Relaxed structures: P-3m1 Ba3MgNb2O9(10-12) on F-43m SiGe(110)

1 cell of Ba3MgNb2O9(10-12) on 3 of SiGe(110), with [1-210] along [001]; the film is strained by −4.0% and −4.1% in the plane and +2.7% along its normal. The learned potential PET-MAD placed the film on the substrate, for up to three pairs of terminations. DFT then relaxed up to 6 Å on each side of the interface, with the rest of the substrate held and the rest of the film rigid, and the same atoms of each slab alone.

The interface (21 Ba, 36 Ge, 6 H, 7 Mg, 14 Nb, 63 O and 36 Si atoms), relaxed in r2SCAN+rVV10:
183
Lattice="0 5.5305 0 -11.7319 0 0 0 0 60.48" pbc="T T F"
H -9.77 3.64 7.925
H -5.859 3.64 7.925
H -1.949 3.64 7.925
H -11.718 0.519 7.954
H -7.808 0.519 7.954
H -3.897 0.519 7.954
Si -11.725 1.399 9.162
Si -7.814 1.399 9.162
Si -3.903 1.399 9.162
Ge -9.769 2.748 9.177
Ge -5.858 2.748 9.177
Ge -1.948 2.748 9.177
Ge -11.725 0.002 11.097
Ge -7.814 0.002 11.097
Ge -3.903 0.002 11.097
Si -9.771 4.153 11.096
Si -5.86 4.153 11.096
Si -1.95 4.153 11.096
Si -11.729 1.384 13.05
Si -7.819 1.384 13.05
Si -3.908 1.384 13.05
Ge -9.773 2.767 13.052
Ge -5.862 2.767 13.052
Ge -1.952 2.767 13.052
Ge -7.821 0 15.005
Ge -3.911 0 15.005
Ge 0 0 15.005
Si -9.777 4.148 15.005
Si -5.866 4.148 15.005
Si -1.955 4.148 15.005
Si -7.821 1.383 16.961
Si -3.911 1.383 16.961
Si 0 1.383 16.961
Ge -9.777 2.765 16.961
Ge -5.866 2.765 16.961
Ge -1.955 2.765 16.961
Ge -7.821 0 18.916
Ge -3.911 0 18.916
Ge 0 0 18.916
Si -9.777 4.148 18.916
Si -5.866 4.148 18.916
Si -1.955 4.148 18.916
Si -7.821 1.383 20.871
Si -3.911 1.383 20.871
Si 0 1.383 20.871
Ge -9.777 2.765 20.871
Ge -5.866 2.765 20.871
Ge -1.955 2.765 20.871
Ge -7.821 0 22.827
Ge -3.911 0 22.827
Ge 0 0 22.827
Si -9.777 4.148 22.827
Si -5.866 4.148 22.827
Si -1.955 4.148 22.827
Si -7.821 1.383 24.782
Si -3.911 1.383 24.782
Si 0 1.383 24.782
Ge -9.777 2.765 24.782
Ge -5.866 2.765 24.782
Ge -1.955 2.765 24.782
Ge -3.904 0.018 26.738
Si -9.763 4.159 26.737
Si -1.972 4.154 26.738
Ge -7.791 5.512 26.729
Ge -0.008 5.522 26.736
Si -5.837 4.131 26.753
Si -0.035 1.484 28.63
Ge -9.72 2.7 28.636
Si -3.877 1.329 28.739
Si -7.773 1.354 28.68
Ge -5.814 2.73 28.71
Ge -1.992 2.831 28.729
Ge -0.014 5.426 30.377
Si -9.752 4.175 30.479
Si -5.911 4.224 30.577
Ge -7.785 0.107 30.7
Ge -3.854 0.101 30.798
Si -2.041 4.053 30.825
O -6.379 3.422 32.037
O -10.278 3.535 31.983
O -10.871 0.599 32.072
Ba -8.619 2.025 33.316
Ba -0.851 2.049 33.311
Ba -4.613 2.042 33.37
Nb -10.635 4.829 33.48
Nb -6.605 4.742 33.591
O -4.707 4.832 33.596
Mg -2.744 4.789 33.578
O -0.784 4.736 33.661
O -8.615 4.822 33.662
O -6.605 0.761 34.713
O -10.561 0.653 34.941
O -10.593 3.349 34.902
O -6.668 3.455 34.922
O -2.716 0.699 34.981
O -2.783 3.385 35.005
O -8.61 2.025 36.372
Mg -6.645 2.027 36.415
Nb -2.79 2.032 36.358
O -0.787 2.036 36.446
Ba -8.581 4.803 36.44
Ba -4.721 4.803 36.434
Ba -0.778 4.8 36.437
Nb -10.496 2.041 36.473
O -4.68 2.019 36.474
O -10.54 0.672 37.83
O -10.547 3.397 37.828
O -2.734 0.65 37.897
O -2.736 3.414 37.899
O -6.655 0.631 37.967
O -6.654 3.435 37.968
Nb -6.701 4.798 39.315
O -0.787 4.797 39.334
Ba -8.632 2.033 39.382
Ba -4.686 2.034 39.38
Ba -0.74 2.033 39.38
Mg -10.552 4.799 39.38
O -8.585 4.806 39.421
O -4.686 4.803 39.381
Nb -2.671 4.799 39.444
O -2.72 0.632 40.79
O -2.713 3.437 40.792
O -6.641 0.649 40.862
O -10.56 0.67 40.93
O -10.56 3.397 40.93
O -6.639 3.416 40.86
Nb -10.606 2.033 42.277
O -8.591 2.037 42.343
O -4.692 2.031 42.297
Mg -2.725 2.034 42.342
Ba -8.591 4.8 42.342
Ba -4.645 4.799 42.342
Ba -0.805 4.798 42.344
Nb -6.576 2.034 42.406
O -0.758 2.04 42.384
O -10.544 0.65 43.822
O -6.619 0.672 43.755
O -10.546 3.414 43.824
O -6.625 3.397 43.753
O -2.733 0.631 43.892
O -2.733 3.435 43.893
Nb -2.779 4.798 45.24
Ba -8.55 2.033 45.304
Ba -4.71 2.033 45.307
Ba -0.764 2.034 45.305
O -8.597 4.797 45.259
Mg -6.63 4.799 45.304
O -4.663 4.806 45.346
O -0.764 4.803 45.306
Nb -10.481 4.799 45.369
O -10.53 0.632 46.715
O -10.524 3.437 46.717
O -2.719 0.649 46.786
O -2.717 3.416 46.784
O -6.638 0.67 46.855
O -6.638 3.397 46.855
O -0.779 2.016 48.165
O -4.643 2.053 48.245
Ba -4.736 4.799 48.25
Ba -0.711 4.816 48.178
Mg -10.549 2.008 48.287
Nb -6.708 2.03 48.265
Nb -2.674 2.032 48.281
Ba -8.576 4.803 48.31
O -8.594 2.029 48.367
O -6.541 0.652 49.724
O -2.682 0.681 49.656
O -2.622 3.34 49.706
O -6.574 3.41 49.737
O -10.708 3.49 49.698
O -10.669 0.725 50.016
Mg -2.662 4.794 50.926
Ba -0.782 1.978 51.214
Nb -10.594 4.593 51.164
O -8.652 4.821 51.207
Ba -4.739 2.021 51.271
O -4.534 4.784 51.322
Ba -8.504 1.996 51.476
Nb -6.504 4.78 51.48
O -0.823 4.916 51.552
O -10.605 3.233 52.436
O -6.585 0.688 52.556
O -6.578 3.349 52.557

The strained slab of P-3m1 Ba3MgNb2O9(10-12) alone (21 Ba, 7 Mg, 14 Nb and 63 O atoms), relaxed in r2SCAN+rVV10:
105
Lattice="0 5.5305 0 -11.7319 0 0 0 0 33.6" pbc="T T F"
O -10.548 0.708 6.583
O -10.557 3.371 6.589
O -6.541 3.246 6.717
O -4.592 4.945 7.591
Ba -8.636 2.022 7.718
Nb -10.633 4.805 7.663
O -0.872 4.806 7.835
Ba -4.624 2.007 7.919
Ba -0.671 2.044 7.859
O -8.492 4.843 7.942
Nb -6.541 4.613 7.978
Mg -2.748 4.821 8.224
O -6.472 0.747 9.121
O -10.601 0.677 9.427
O -10.565 3.438 9.414
O -2.803 3.367 9.44
O -2.732 0.7 9.498
O -6.434 3.52 9.45
O -8.551 2.057 10.771
Ba -8.563 4.829 10.828
Mg -6.595 2.031 10.863
Nb -10.438 2.058 10.885
Nb -2.745 2.058 10.868
O -0.769 2.08 10.892
Ba -0.678 4.825 10.889
O -4.636 2.041 10.981
Ba -4.706 4.842 10.964
O -10.503 0.697 12.292
O -10.509 3.422 12.29
O -6.617 0.657 12.429
O -2.696 0.676 12.359
O -2.698 3.44 12.361
O -6.617 3.46 12.43
Ba -8.595 2.058 13.844
Ba -4.648 2.06 13.842
Ba -0.703 2.059 13.841
Mg -10.514 4.824 13.841
Nb -6.663 4.824 13.777
O -4.648 4.828 13.843
O -0.749 4.822 13.796
O -8.547 4.831 13.883
Nb -2.633 4.825 13.906
O -6.603 0.674 15.323
O -2.683 0.657 15.252
O -6.601 3.441 15.321
O -2.676 3.463 15.254
O -10.522 0.695 15.392
O -10.522 3.422 15.392
Nb -10.568 2.058 16.739
O -8.553 2.062 16.805
O -4.654 2.057 16.758
Mg -2.687 2.059 16.804
O -0.721 2.066 16.846
Ba -8.553 4.825 16.804
Ba -4.608 4.824 16.804
Ba -0.768 4.823 16.806
Nb -6.539 2.059 16.868
O -6.581 0.697 18.217
O -6.588 3.422 18.215
O -10.506 0.676 18.284
O -10.509 3.44 18.286
O -2.696 0.657 18.354
O -2.695 3.46 18.355
O -8.559 4.822 19.721
Nb -2.741 4.824 19.702
Ba -8.513 2.059 19.766
Ba -4.673 2.058 19.768
Ba -0.727 2.06 19.767
Nb -10.444 4.825 19.831
Mg -6.592 4.824 19.766
O -4.626 4.831 19.808
O -0.726 4.828 19.767
O -10.493 0.657 21.177
O -2.682 0.674 21.248
O -2.679 3.441 21.246
O -10.486 3.463 21.179
O -6.6 0.695 21.317
O -6.601 3.422 21.316
O -0.742 2.041 22.627
Ba -0.673 4.841 22.64
Mg -10.511 2.033 22.749
Nb -6.67 2.056 22.727
O -4.605 2.079 22.707
Nb -2.636 2.057 22.743
Ba -4.699 4.824 22.712
O -8.556 2.054 22.828
Ba -8.538 4.828 22.772
O -2.645 0.706 24.118
O -6.503 0.677 24.186
O -6.537 3.435 24.199
O -2.584 3.365 24.168
O -10.671 3.516 24.16
O -10.632 0.75 24.478
Mg -2.624 4.819 25.388
Nb -10.557 4.618 25.626
Ba -4.701 2.046 25.732
Ba -0.744 2.004 25.676
O -8.614 4.847 25.669
O -4.496 4.81 25.784
Ba -8.466 2.022 25.938
Nb -6.466 4.805 25.942
O -0.785 4.941 26.013
O -10.568 3.259 26.898
O -6.548 0.713 27.018
O -6.541 3.374 27.019
